Relaxed structures from a DFT study of interstitial H at the Si core of the basal 90° Shockley partial in SiC (P63mc)

They can include metastable forms and reference structures, such as a clean host or a free molecule. Learned potentials proposed many of the starting structures, and made any amorphous part.

The defect in the dipole's cell (C448HSi448, charge -1), relaxed in r2SCAN:
897
Lattice="19.5527 -20.1928 -1.5565 17.7566 20.1928 1.5522 0 0 12.3107" pbc="T T T"
Si 8.974 -2.387 -0.184
C 8.89 -5.506 -0.063
C 17.594 -17.965 -0.01
Si 19.38 -17.341 -0.006
C 19.462 -15.448 -0.009
Si 15.943 -14.796 -0.011
Si 21.248 -14.822 -0.011
C 15.973 -12.905 -0.012
C 21.287 -12.919 -0.013
Si 14.207 -12.277 -0.013
Si 19.515 -12.286 -0.012
Si 24.855 -12.305 -0.02
C 14.206 -10.403 -0.014
C 19.522 -10.395 -0.011
C 24.867 -10.395 -0.014
Si 12.429 -9.793 -0.016
Si 17.743 -9.765 -0.011
Si 23.085 -9.752 -0.012
Si 28.434 -9.754 -0.017
C 12.412 -7.918 -0.02
C 17.72 -7.873 -0.01
C 23.077 -7.843 -0.009
C 28.444 -7.825 -0.012
Si 8.883 -7.356 -0.037
Si 14.171 -7.284 -0.013
Si 19.489 -7.24 -0.009
Si 24.86 -7.192 -0.008
Si 30.236 -7.198 -0.018
C 14.128 -5.406 -0.008
C 19.432 -5.351 -0.006
C 24.83 -5.285 -0.002
C 30.266 -5.283 -0.022
Si 10.644 -4.888 -0.019
Si 5.411 -4.814 -0.021
Si 15.873 -4.748 -0.005
Si 21.198 -4.704 -0.006
Si 32.09 -4.691 -0.01
Si 26.619 -4.602 0.022
C 10.652 -3.057 -0.009
C 5.493 -2.927 -0.018
C 15.77 -2.857 0.003
C 21.074 -2.813 -0.003
C 32.187 -2.793 -0.012
Si 13.987 -2.254 0.005
Si 3.794 -2.239 0.012
Si 19.258 -2.196 0.001
Si 24.631 -2.11 0.012
Si 30.405 -2.105 -0.017
C 13.78 -0.366 0.03
C 19.03 -0.313 0.01
C 36.024 -0.304 -0.002
C 30.782 -0.232 -0.004
C 26.561 -2.669 0.072
C 4.06 -0.346 0.073
Si 5.935 0.243 0.123
Si 11.989 0.229 0.072
Si 27.167 0.533 0.3
Si 9.405 0.204 1.202
C 8.073 -3.029 1.363
Si 25.083 0.525 1.401
C 8.967 2.096 1.414
C 20.241 -17.979 1.536
C 22.125 -15.464 1.53
C 16.813 -15.432 1.527
Si 18.589 -14.807 1.528
Si 23.923 -14.848 1.522
C 13.328 -12.883 1.526
C 18.626 -12.912 1.527
C 23.956 -12.937 1.521
Si 16.859 -12.281 1.526
Si 22.181 -12.292 1.526
C 11.55 -10.412 1.523
C 16.861 -10.398 1.526
C 22.192 -10.393 1.527
C 27.542 -10.405 1.521
Si 9.773 -9.81 1.52
Si 15.085 -9.777 1.525
Si 20.41 -9.76 1.528
Si 25.762 -9.749 1.525
C 9.765 -7.944 1.509
C 15.062 -7.894 1.525
C 20.391 -7.861 1.53
C 25.764 -7.829 1.529
Si 11.529 -7.327 1.524
Si 16.824 -7.256 1.529
Si 22.168 -7.222 1.53
Si 27.55 -7.179 1.531
C 6.258 -5.458 1.515
C 11.508 -5.465 1.529
C 16.77 -5.372 1.533
C 22.117 -5.33 1.533
C 27.56 -5.261 1.539
Si 8.03 -4.879 1.457
Si 13.241 -4.788 1.53
Si 18.525 -4.725 1.534
Si 23.892 -4.671 1.535
Si 29.389 -4.649 1.532
C 2.894 -2.872 1.542
C 13.165 -2.897 1.542
C 18.405 -2.834 1.54
C 23.77 -2.78 1.54
C 29.467 -2.754 1.534
Si 6.374 -2.359 1.527
Si 11.395 -2.311 1.527
Si 16.606 -2.216 1.545
Si 21.933 -2.173 1.538
Si 33.135 -2.175 1.535
C 21.676 -0.293 1.543
C 33.41 -0.285 1.53
Si 19.883 0.326 1.548
Si 35.19 0.335 1.539
Si 29.96 0.392 1.528
C 19.72 2.22 1.545
C 24.911 2.381 1.544
Si 5.185 2.798 1.545
Si 10.752 2.759 1.516
Si 16.151 2.821 1.548
Si 21.468 2.861 1.542
Si 31.866 2.892 1.544
C 5.252 4.699 1.536
C 10.688 4.662 1.531
C 16.065 4.713 1.544
C 21.394 4.748 1.544
C 31.927 4.779 1.542
Si 7.059 5.311 1.509
Si 12.469 5.318 1.54
Si 17.838 5.354 1.544
Si 23.148 5.397 1.546
Si 28.426 5.452 1.542
C 7.08 7.233 1.527
C 12.444 7.229 1.541
C 17.797 7.25 1.543
C 23.118 7.279 1.543
C 28.427 7.319 1.539
Si 10.655 7.858 1.538
Si 16.013 7.87 1.543
Si 21.342 7.883 1.543
Si 26.651 7.911 1.541
C 10.659 9.776 1.541
C 16.008 9.765 1.544
C 21.329 9.763 1.541
C 26.645 9.774 1.534
Si 14.23 10.404 1.544
Si 19.559 10.393 1.543
Si 24.868 10.379 1.538
C 24.867 12.248 1.534
C 14.254 12.31 1.546
C 19.573 12.285 1.545
Si 16.043 12.929 1.547
Si 21.349 12.896 1.542
C 16.101 14.823 1.549
C 21.392 14.779 1.543
Si 27.667 -2.079 1.582
C 11.152 -0.421 1.593
C 1.353 -0.317 1.554
C 16.381 -0.331 1.565
Si 3.158 0.303 1.569
Si 14.565 0.284 1.587
C 3.359 2.195 1.552
C 14.378 2.178 1.552
C 30.094 2.288 1.553
Si 26.663 2.983 1.579
C 26.665 4.843 1.561
Si 17.896 15.449 1.55
C 18.013 17.345 1.557
Si 16.265 17.994 1.555
C 28.182 -0.23 1.668
C 6.747 -0.523 1.759
C 8.278 -0.527 2.473
Si 8.809 -2.359 2.906
Si 8.883 -7.343 3.044
C 8.879 -5.481 3.02
Si 10.618 -4.833 3.049
Si 24.679 -2.111 3.047
C 24.401 -0.233 3.014
C 30.835 -0.247 3.031
Si 7.943 2.721 2.973
C 7.956 4.644 3.027
C 17.583 -17.964 3.068
Si 19.372 -17.34 3.071
C 19.457 -15.447 3.068
Si 15.953 -14.782 3.066
Si 21.245 -14.821 3.067
C 15.98 -12.897 3.066
C 21.285 -12.919 3.065
Si 14.211 -12.277 3.066
Si 19.513 -12.287 3.066
Si 24.857 -12.308 3.058
C 14.208 -10.404 3.065
C 19.521 -10.395 3.067
C 24.869 -10.397 3.063
Si 12.432 -9.797 3.062
Si 17.742 -9.766 3.067
Si 23.086 -9.753 3.066
Si 28.434 -9.754 3.063
C 12.418 -7.928 3.058
C 17.719 -7.874 3.068
C 23.077 -7.844 3.068
C 28.444 -7.826 3.071
Si 14.173 -7.285 3.063
Si 19.489 -7.24 3.069
Si 24.86 -7.194 3.068
Si 30.236 -7.2 3.075
C 14.131 -5.408 3.065
C 19.433 -5.352 3.072
C 24.833 -5.287 3.068
C 30.267 -5.286 3.084
Si 5.411 -4.82 3.065
Si 15.872 -4.747 3.072
Si 21.199 -4.704 3.073
Si 32.092 -4.694 3.075
Si 26.623 -4.612 3.066
C 5.499 -2.942 3.074
C 10.575 -2.938 3.057
C 15.765 -2.854 3.08
C 21.075 -2.815 3.077
C 32.194 -2.801 3.081
C 26.574 -2.686 3.057
Si 3.789 -2.249 3.082
Si 13.976 -2.248 3.087
Si 19.261 -2.199 3.079
Si 30.42 -2.107 3.075
C 13.691 -0.366 3.142
C 3.977 -0.35 3.112
C 19.039 -0.315 3.082
C 36.024 -0.303 3.088
Si 5.769 0.241 3.147
Si 0.517 0.321 3.1
Si 17.243 0.31 3.091
Si 22.554 0.356 3.057
Si 32.578 0.359 3.063
C 6.071 2.132 3.068
C 11.659 2.121 3.087
C 17.067 2.204 3.085
C 22.354 2.245 3.082
C 32.721 2.255 3.077
C 27.532 2.378 3.123
Si 2.493 2.832 3.095
Si 13.451 2.783 3.091
Si 18.825 2.841 3.082
Si 24.075 2.92 3.098
Si 34.493 2.87 3.078
Si 29.28 2.996 3.085
C 13.375 4.683 3.081
C 18.739 4.729 3.082
C 24.031 4.797 3.095
C 29.304 4.851 3.077
Si 9.76 5.282 3.065
Si 15.156 5.336 3.083
Si 20.502 5.369 3.083
Si 25.783 5.442 3.094
Si 31.072 5.434 3.08
C 9.759 7.211 3.075
C 15.121 7.24 3.082
C 20.462 7.26 3.081
C 25.769 7.311 3.083
Si 7.98 7.868 3.069
Si 13.334 7.863 3.082
Si 18.684 7.876 3.081
Si 23.994 7.899 3.082
Si 29.311 7.916 3.078
C 13.333 9.769 3.083
C 18.673 9.764 3.082
C 23.983 9.768 3.077
Si 11.554 10.423 3.081
Si 16.9 10.398 3.083
Si 22.212 10.387 3.08
C 11.571 12.346 3.084
C 16.921 12.297 3.085
C 22.218 12.268 3.08
Si 18.702 12.916 3.084
Si 23.991 12.865 3.073
Si 13.369 12.952 3.085
C 13.419 14.85 3.087
C 18.757 14.806 3.088
Si 20.542 15.426 3.085
Si 15.229 15.465 3.089
C 15.344 17.362 3.093
Si 18.918 17.979 3.097
Si 11.817 0.22 3.188
Si 27.887 0.559 3.381
Si 8.34 0.214 4.294
C 8.059 -3.008 4.497
Si 29.966 0.54 4.481
C 8.796 2.083 4.504
C 20.236 -17.978 4.609
Si 22.041 -17.358 4.612
C 22.123 -15.463 4.604
C 16.809 -15.434 4.606
Si 18.587 -14.809 4.607
Si 23.922 -14.847 4.597
C 13.328 -12.886 4.605
C 18.626 -12.913 4.606
C 23.956 -12.936 4.597
Si 16.858 -12.281 4.606
Si 22.18 -12.293 4.603
C 11.551 -10.411 4.601
C 16.861 -10.398 4.606
C 22.192 -10.393 4.605
C 27.54 -10.406 4.599
Si 9.774 -9.812 4.596
Si 15.084 -9.776 4.604
Si 20.41 -9.759 4.606
Si 25.762 -9.749 4.603
C 9.766 -7.947 4.583
C 15.061 -7.892 4.604
C 20.393 -7.86 4.607
C 25.762 -7.828 4.607
Si 11.528 -7.325 4.588
Si 16.823 -7.256 4.607
Si 22.171 -7.219 4.608
Si 27.545 -7.171 4.61
C 6.259 -5.464 4.597
C 11.507 -5.46 4.582
C 16.769 -5.372 4.61
C 22.125 -5.325 4.609
C 27.537 -5.241 4.618
Si 8.022 -4.87 4.556
Si 13.247 -4.799 4.604
Si 18.524 -4.726 4.611
Si 23.904 -4.662 4.607
Si 29.341 -4.597 4.609
C 2.897 -2.867 4.623
C 13.179 -2.919 4.614
C 18.404 -2.835 4.615
C 23.809 -2.765 4.601
C 29.345 -2.628 4.605
Si 11.414 -2.365 4.627
Si 6.379 -2.3 4.609
Si 16.607 -2.217 4.618
Si 21.953 -2.168 4.61
Si 33.135 -2.172 4.614
Si 27.381 -2.057 4.648
C 1.37 -0.318 4.647
C 16.394 -0.332 4.625
C 21.702 -0.29 4.596
C 33.375 -0.282 4.617
Si 14.59 0.286 4.641
Si 19.897 0.326 4.611
Si 35.169 0.337 4.623
Si 25.121 0.38 4.632
C 3.373 2.189 4.637
C 14.394 2.181 4.624
C 19.719 2.219 4.62
C 24.964 2.282 4.629
C 30.149 2.392 4.613
Si 10.682 2.686 4.6
Si 5.205 2.784 4.629
Si 16.159 2.824 4.622
Si 21.468 2.857 4.623
Si 31.896 2.935 4.616
C 10.655 4.622 4.611
C 5.259 4.689 4.616
C 16.07 4.715 4.62
C 21.393 4.747 4.62
C 26.663 4.841 4.632
C 31.946 4.809 4.617
Si 7.066 5.298 4.588
Si 12.452 5.298 4.617
Si 17.84 5.355 4.62
Si 23.143 5.409 4.624
Si 28.428 5.448 4.625
C 7.082 7.225 4.604
C 12.436 7.218 4.618
C 17.799 7.251 4.62
C 23.114 7.287 4.62
C 28.427 7.318 4.619
Si 10.653 7.859 4.615
Si 16.015 7.87 4.62
Si 21.34 7.886 4.62
Si 26.651 7.913 4.619
C 10.659 9.776 4.619
C 16.008 9.765 4.621
C 21.328 9.765 4.619
C 26.644 9.775 4.612
Si 14.231 10.406 4.621
Si 19.558 10.394 4.621
Si 24.869 10.382 4.615
C 14.254 12.312 4.624
C 19.572 12.285 4.623
C 24.867 12.253 4.611
Si 16.043 12.93 4.625
Si 21.348 12.895 4.62
C 16.101 14.823 4.628
C 21.391 14.777 4.622
Si 17.896 15.45 4.628
C 18.013 17.347 4.635
Si 16.264 17.994 4.635
C 6.596 -0.403 4.689
C 26.903 -0.238 4.709
Si 3.186 0.298 4.67
Si 26.673 2.979 4.652
C 11.022 -0.535 4.837
C 9.481 -0.555 5.514
Si 8.974 -2.387 5.971
C 17.584 -17.965 6.144
Si 19.374 -17.342 6.148
C 19.459 -15.449 6.146
Si 15.941 -14.796 6.145
Si 21.246 -14.822 6.145
C 15.973 -12.905 6.144
C 21.286 -12.92 6.143
Si 14.207 -12.277 6.144
Si 19.514 -12.287 6.144
Si 24.855 -12.306 6.136
C 14.206 -10.403 6.143
C 19.522 -10.396 6.144
C 24.867 -10.396 6.141
Si 12.429 -9.793 6.14
Si 17.743 -9.765 6.144
Si 23.085 -9.752 6.143
Si 28.434 -9.754 6.139
C 12.411 -7.918 6.136
C 17.72 -7.873 6.145
C 23.076 -7.844 6.146
C 28.443 -7.826 6.145
Si 8.884 -7.356 6.119
Si 14.171 -7.284 6.143
Si 19.489 -7.24 6.147
Si 24.859 -7.193 6.146
Si 30.235 -7.198 6.139
C 8.89 -5.506 6.092
C 14.128 -5.407 6.147
C 19.433 -5.352 6.149
C 30.262 -5.283 6.136
Si 10.644 -4.889 6.136
Si 5.411 -4.815 6.134
Si 15.873 -4.749 6.15
Si 21.199 -4.704 6.147
Si 32.083 -4.685 6.145
C 10.652 -3.057 6.147
C 5.494 -2.928 6.138
C 21.077 -2.813 6.144
C 32.169 -2.782 6.142
Si 30.378 -2.096 6.131
C 30.66 -0.21 6.095
Si 32.498 0.37 6.13
C 11.686 2.122 6.143
Si 7.954 2.725 6.091
C 7.959 4.647 6.126
Si 9.76 5.286 6.145
Si 7.98 7.868 6.146
C 24.829 -5.287 6.151
Si 26.618 -4.609 6.176
C 15.77 -2.858 6.158
C 26.562 -2.684 6.221
Si 13.987 -2.254 6.16
Si 3.794 -2.239 6.168
Si 19.261 -2.197 6.15
Si 24.635 -2.102 6.176
C 13.779 -0.366 6.184
C 4.061 -0.346 6.229
C 19.038 -0.314 6.15
C 24.268 -0.263 6.169
C 36.017 -0.303 6.158
Si 11.988 0.229 6.227
Si 0.504 0.323 6.172
Si 17.233 0.31 6.165
Si 22.518 0.34 6.158
C 6.102 2.141 6.185
C 17.062 2.204 6.163
C 22.349 2.24 6.157
C 32.706 2.257 6.155
C 27.531 2.39 6.189
Si 13.463 2.795 6.154
Si 18.823 2.839 6.16
Si 24.076 2.916 6.16
Si 34.485 2.867 6.159
Si 29.276 2.959 6.161
C 13.38 4.689 6.156
C 18.738 4.728 6.159
C 24.029 4.797 6.154
C 29.303 4.832 6.162
Si 15.16 5.339 6.157
Si 20.502 5.368 6.159
Si 25.781 5.446 6.166
Si 31.068 5.428 6.157
C 9.76 7.213 6.152
C 15.123 7.241 6.158
C 20.462 7.26 6.159
C 25.768 7.315 6.158
Si 13.335 7.862 6.156
Si 18.684 7.876 6.16
Si 23.993 7.9 6.158
Si 29.312 7.917 6.157
C 13.334 9.767 6.159
C 18.673 9.764 6.16
C 23.983 9.769 6.155
Si 11.556 10.419 6.159
Si 16.9 10.398 6.161
Si 22.212 10.387 6.157
C 11.576 12.335 6.163
C 16.92 12.297 6.163
C 22.218 12.268 6.158
Si 18.702 12.917 6.162
Si 23.992 12.862 6.152
Si 13.371 12.951 6.165
C 13.422 14.849 6.169
C 18.757 14.808 6.166
Si 20.542 15.428 6.164
Si 15.228 15.467 6.168
C 15.343 17.364 6.172
Si 18.919 17.979 6.178
Si 5.936 0.243 6.279
Si 27.187 0.559 6.394
Si 9.405 0.204 7.358
C 8.073 -3.029 7.519
Si 8.03 -4.879 7.613
C 8.967 2.096 7.569
C 20.238 -17.98 7.689
C 22.124 -15.465 7.685
C 16.81 -15.433 7.683
Si 18.587 -14.808 7.683
Si 23.923 -14.848 7.677
C 13.327 -12.888 7.682
C 18.626 -12.912 7.682
C 23.956 -12.937 7.677
Si 16.858 -12.283 7.682
Si 22.181 -12.293 7.681
C 11.55 -10.413 7.68
C 16.861 -10.399 7.682
C 22.192 -10.393 7.682
C 27.541 -10.404 7.677
Si 9.773 -9.812 7.676
Si 15.085 -9.778 7.682
Si 20.409 -9.761 7.684
Si 25.762 -9.748 7.68
C 9.765 -7.945 7.665
C 15.063 -7.894 7.681
C 20.39 -7.863 7.685
C 25.763 -7.828 7.685
Si 11.53 -7.327 7.68
Si 16.824 -7.256 7.684
Si 22.166 -7.223 7.685
Si 27.549 -7.177 7.688
C 6.258 -5.458 7.671
C 11.508 -5.465 7.684
C 16.77 -5.372 7.688
C 22.114 -5.334 7.687
C 27.555 -5.26 7.696
Si 13.241 -4.788 7.685
Si 18.525 -4.725 7.688
Si 23.888 -4.675 7.686
Si 29.383 -4.644 7.689
C 2.894 -2.872 7.698
C 13.165 -2.897 7.698
C 18.407 -2.833 7.691
C 23.759 -2.794 7.685
C 29.454 -2.748 7.691
Si 6.375 -2.359 7.682
Si 11.395 -2.311 7.682
Si 16.607 -2.216 7.698
Si 21.93 -2.17 7.688
Si 33.118 -2.172 7.687
Si 27.65 -2.078 7.722
C 11.153 -0.421 7.748
C 1.353 -0.317 7.709
C 16.382 -0.331 7.714
C 21.65 -0.295 7.68
C 33.358 -0.28 7.668
Si 3.157 0.303 7.725
Si 14.566 0.285 7.739
Si 19.875 0.326 7.691
Si 35.162 0.336 7.687
Si 29.902 0.407 7.691
Si 25.195 0.525 7.716
C 3.358 2.195 7.708
C 14.378 2.178 7.706
C 19.716 2.22 7.697
C 30.089 2.292 7.701
C 24.923 2.388 7.706
Si 5.185 2.798 7.7
Si 10.752 2.759 7.671
Si 16.151 2.821 7.702
Si 21.468 2.857 7.696
Si 31.858 2.893 7.696
Si 26.66 3.019 7.721
C 5.252 4.699 7.691
C 10.688 4.662 7.687
C 16.065 4.713 7.698
C 21.393 4.747 7.698
C 31.926 4.78 7.697
C 26.665 4.87 7.709
Si 7.058 5.311 7.664
Si 12.469 5.318 7.695
Si 17.838 5.354 7.698
Si 23.148 5.397 7.7
Si 28.431 5.453 7.701
C 7.079 7.233 7.682
C 12.444 7.229 7.696
C 17.797 7.25 7.698
C 23.118 7.28 7.698
C 28.43 7.321 7.697
Si 10.655 7.858 7.693
Si 16.013 7.87 7.698
Si 21.343 7.883 7.697
Si 26.651 7.91 7.698
C 10.659 9.776 7.697
C 16.007 9.765 7.699
C 21.329 9.763 7.697
C 26.645 9.774 7.691
Si 14.23 10.404 7.7
Si 19.559 10.394 7.698
Si 24.868 10.379 7.693
C 24.867 12.248 7.689
C 14.253 12.31 7.703
C 19.574 12.285 7.7
Si 16.042 12.93 7.703
Si 21.349 12.896 7.697
C 16.099 14.824 7.706
C 21.392 14.779 7.699
Si 17.895 15.449 7.706
C 18.01 17.346 7.713
Si 16.261 17.995 7.711
C 28.165 -0.234 7.778
C 6.748 -0.523 7.915
C 8.278 -0.527 8.628
Si 8.809 -2.359 9.062
Si 7.943 2.721 9.128
C 17.584 -17.964 9.222
Si 19.373 -17.34 9.226
C 19.458 -15.447 9.223
Si 15.951 -14.785 9.223
Si 21.245 -14.821 9.222
C 15.978 -12.899 9.222
C 21.285 -12.919 9.22
Si 14.208 -12.281 9.222
Si 19.513 -12.287 9.222
Si 24.857 -12.307 9.213
C 14.207 -10.407 9.221
C 19.521 -10.396 9.222
C 24.868 -10.396 9.219
Si 12.432 -9.798 9.218
Si 17.742 -9.767 9.222
Si 23.086 -9.752 9.221
Si 28.433 -9.753 9.219
C 12.418 -7.928 9.214
C 17.719 -7.875 9.223
C 23.076 -7.844 9.224
C 28.443 -7.824 9.227
Si 8.883 -7.343 9.199
Si 14.173 -7.285 9.218
Si 19.488 -7.24 9.224
Si 24.859 -7.192 9.224
Si 30.235 -7.197 9.231
C 8.879 -5.482 9.175
C 14.132 -5.407 9.22
C 19.431 -5.352 9.228
C 24.829 -5.286 9.225
C 30.263 -5.281 9.241
Si 5.411 -4.82 9.22
Si 10.618 -4.833 9.205
Si 15.873 -4.746 9.227
Si 21.197 -4.705 9.227
Si 32.087 -4.689 9.231
Si 26.616 -4.6 9.221
C 5.499 -2.942 9.229
C 10.575 -2.938 9.212
C 15.767 -2.853 9.235
C 21.071 -2.815 9.229
C 32.182 -2.792 9.237
C 26.554 -2.667 9.208
Si 3.789 -2.249 9.237
Si 13.978 -2.248 9.242
Si 19.258 -2.196 9.232
Si 24.622 -2.112 9.205
Si 30.401 -2.098 9.236
C 19.028 -0.314 9.231
C 24.226 -0.284 9.187
C 36.013 -0.302 9.232
C 30.783 -0.228 9.203
Si 0.511 0.321 9.25
Si 17.238 0.31 9.243
Si 22.483 0.335 9.215
Si 32.556 0.364 9.215
Si 27.159 0.571 9.158
C 6.071 2.132 9.223
C 11.66 2.121 9.242
C 17.063 2.205 9.239
C 22.34 2.238 9.237
C 32.715 2.257 9.233
Si 2.492 2.832 9.249
Si 13.451 2.783 9.246
Si 18.821 2.841 9.235
Si 24.067 2.917 9.245
Si 34.489 2.87 9.234
Si 29.273 2.956 9.243
C 7.956 4.644 9.182
C 13.376 4.682 9.236
C 18.738 4.73 9.236
C 24.026 4.797 9.25
C 29.302 4.828 9.237
Si 9.76 5.282 9.221
Si 15.157 5.335 9.238
Si 20.501 5.369 9.236
Si 31.067 5.426 9.236
C 9.759 7.211 9.23
C 15.121 7.24 9.237
C 20.462 7.26 9.236
C 25.768 7.31 9.241
Si 7.979 7.868 9.225
Si 13.334 7.863 9.237
Si 18.684 7.876 9.236
Si 23.993 7.898 9.237
Si 29.311 7.914 9.236
C 13.332 9.769 9.238
C 18.673 9.764 9.237
C 23.983 9.768 9.233
Si 11.554 10.424 9.237
Si 16.9 10.398 9.238
Si 22.212 10.387 9.235
C 11.57 12.348 9.241
C 16.921 12.297 9.24
C 22.218 12.268 9.235
Si 18.702 12.916 9.24
Si 23.991 12.865 9.228
Si 13.367 12.955 9.24
C 18.757 14.807 9.243
C 13.414 14.855 9.243
Si 20.542 15.426 9.241
Si 15.224 15.469 9.244
C 15.333 17.367 9.247
C 13.694 -0.366 9.297
C 3.977 -0.35 9.267
Si 5.769 0.241 9.302
Si 11.818 0.22 9.343
C 27.53 2.395 9.263
Si 25.78 5.44 9.25
Si 18.917 17.979 9.252
Si 8.341 0.214 10.449
C 9.766 -7.947 10.738
Si 11.528 -7.325 10.744
C 11.507 -5.459 10.737
Si 8.022 -4.87 10.711
C 8.059 -3.008 10.652
Si 25.042 0.361 10.725
C 8.796 2.083 10.659
Si 7.066 5.298 10.744
C 20.239 -17.978 10.764
C 22.124 -15.463 10.759
C 16.812 -15.433 10.762
Si 18.589 -14.808 10.763
Si 23.922 -14.846 10.752
C 13.324 -12.892 10.761
C 18.626 -12.912 10.761
C 23.956 -12.936 10.752
Si 16.858 -12.282 10.762
Si 22.181 -12.292 10.758
C 11.55 -10.414 10.756
C 16.861 -10.398 10.761
C 22.192 -10.393 10.76
C 27.54 -10.405 10.754
Si 9.774 -9.812 10.751
Si 15.085 -9.776 10.759
Si 20.41 -9.759 10.761
Si 25.762 -9.747 10.758
C 15.062 -7.892 10.759
C 20.392 -7.861 10.763
C 25.762 -7.825 10.763
Si 16.823 -7.256 10.762
Si 22.169 -7.221 10.763
Si 27.545 -7.165 10.765
C 6.259 -5.465 10.752
C 16.769 -5.371 10.765
C 22.12 -5.328 10.766
C 27.534 -5.23 10.773
Si 13.247 -4.799 10.759
Si 18.524 -4.725 10.767
Si 23.898 -4.669 10.767
Si 29.339 -4.586 10.767
C 2.896 -2.866 10.777
C 13.18 -2.918 10.77
C 18.405 -2.833 10.772
C 23.79 -2.78 10.769
C 29.343 -2.612 10.77
Si 11.415 -2.364 10.782
Si 6.378 -2.3 10.765
Si 16.608 -2.216 10.775
Si 21.936 -2.167 10.765
Si 33.137 -2.174 10.767
Si 27.358 -2.024 10.799
C 6.596 -0.403 10.844
C 1.368 -0.317 10.798
C 16.395 -0.331 10.782
C 21.637 -0.294 10.761
C 33.379 -0.281 10.764
H 28.712 0.195 10.77
Si 3.185 0.298 10.823
Si 14.59 0.287 10.798
Si 19.863 0.326 10.771
Si 35.172 0.337 10.772
Si 30.101 0.516 10.756
C 3.373 2.189 10.791
C 14.393 2.181 10.78
C 19.708 2.221 10.775
C 24.946 2.273 10.775
C 30.148 2.366 10.781
Si 10.683 2.686 10.755
Si 5.205 2.784 10.784
Si 16.158 2.824 10.778
Si 21.457 2.86 10.77
Si 31.898 2.931 10.776
Si 26.666 2.957 10.799
C 10.655 4.622 10.766
C 5.259 4.689 10.771
C 16.07 4.715 10.776
C 21.389 4.749 10.775
C 26.659 4.826 10.79
C 31.943 4.803 10.776
Si 12.452 5.298 10.772
Si 17.84 5.355 10.776
Si 23.14 5.41 10.777
Si 28.424 5.434 10.778
C 7.082 7.225 10.76
C 12.436 7.218 10.774
C 17.799 7.251 10.776
C 23.113 7.287 10.776
C 28.426 7.308 10.774
Si 10.653 7.859 10.77
Si 16.015 7.87 10.775
Si 21.34 7.886 10.775
Si 26.651 7.907 10.776
C 10.658 9.777 10.774
C 16.008 9.765 10.776
C 21.327 9.765 10.774
C 26.645 9.771 10.768
Si 14.231 10.406 10.776
Si 19.558 10.394 10.776
Si 24.869 10.38 10.77
C 14.253 12.312 10.778
C 19.573 12.285 10.778
C 24.868 12.252 10.766
Si 16.042 12.931 10.779
Si 21.348 12.895 10.775
C 16.1 14.825 10.781
C 21.391 14.777 10.777
Si 17.895 15.45 10.782
C 18.011 17.349 10.789
Si 16.26 17.995 10.787
C 26.836 -0.217 10.875
C 11.023 -0.534 10.993
C 9.482 -0.555 11.669
Si 7.954 2.725 12.247
C 24.205 -0.263 12.273
Si 0.508 0.323 12.325
Si 17.229 0.31 12.329
Si 22.466 0.347 12.294
Si 32.567 0.362 12.317
C 6.102 2.141 12.34
C 11.687 2.122 12.298
C 17.061 2.204 12.321
C 22.338 2.245 12.308
C 32.718 2.255 12.316
Si 2.49 2.835 12.323
Si 13.463 2.795 12.31
Si 18.821 2.84 12.317
Si 24.064 2.923 12.301
Si 29.265 2.937 12.326
Si 34.494 2.869 12.317
C 7.959 4.647 12.281
C 13.38 4.689 12.312
C 18.737 4.729 12.316
C 24.026 4.797 12.308
C 29.295 4.814 12.319
Si 9.76 5.286 12.3
Si 15.16 5.339 12.313
Si 20.5 5.369 12.315
Si 25.782 5.434 12.324
Si 31.063 5.42 12.314
C 9.76 7.214 12.307
C 15.123 7.241 12.314
C 20.462 7.26 12.315
C 25.769 7.305 12.316
Si 7.979 7.868 12.302
Si 13.335 7.862 12.311
Si 18.684 7.876 12.315
Si 23.994 7.897 12.314
Si 29.31 7.914 12.311
C 13.334 9.767 12.313
C 18.672 9.764 12.315
C 23.984 9.767 12.31
Si 11.556 10.419 12.313
Si 16.9 10.398 12.316
Si 22.212 10.386 12.313
C 11.576 12.336 12.317
C 16.92 12.297 12.317
C 22.218 12.267 12.313
Si 18.702 12.917 12.317
Si 23.992 12.862 12.307
Si 13.371 12.951 12.318
C 13.422 14.848 12.321
C 18.757 14.808 12.32
Si 20.542 15.428 12.319
Si 15.229 15.466 12.322
C 15.345 17.364 12.326
Si 18.919 17.979 12.331
C 27.512 2.354 12.355
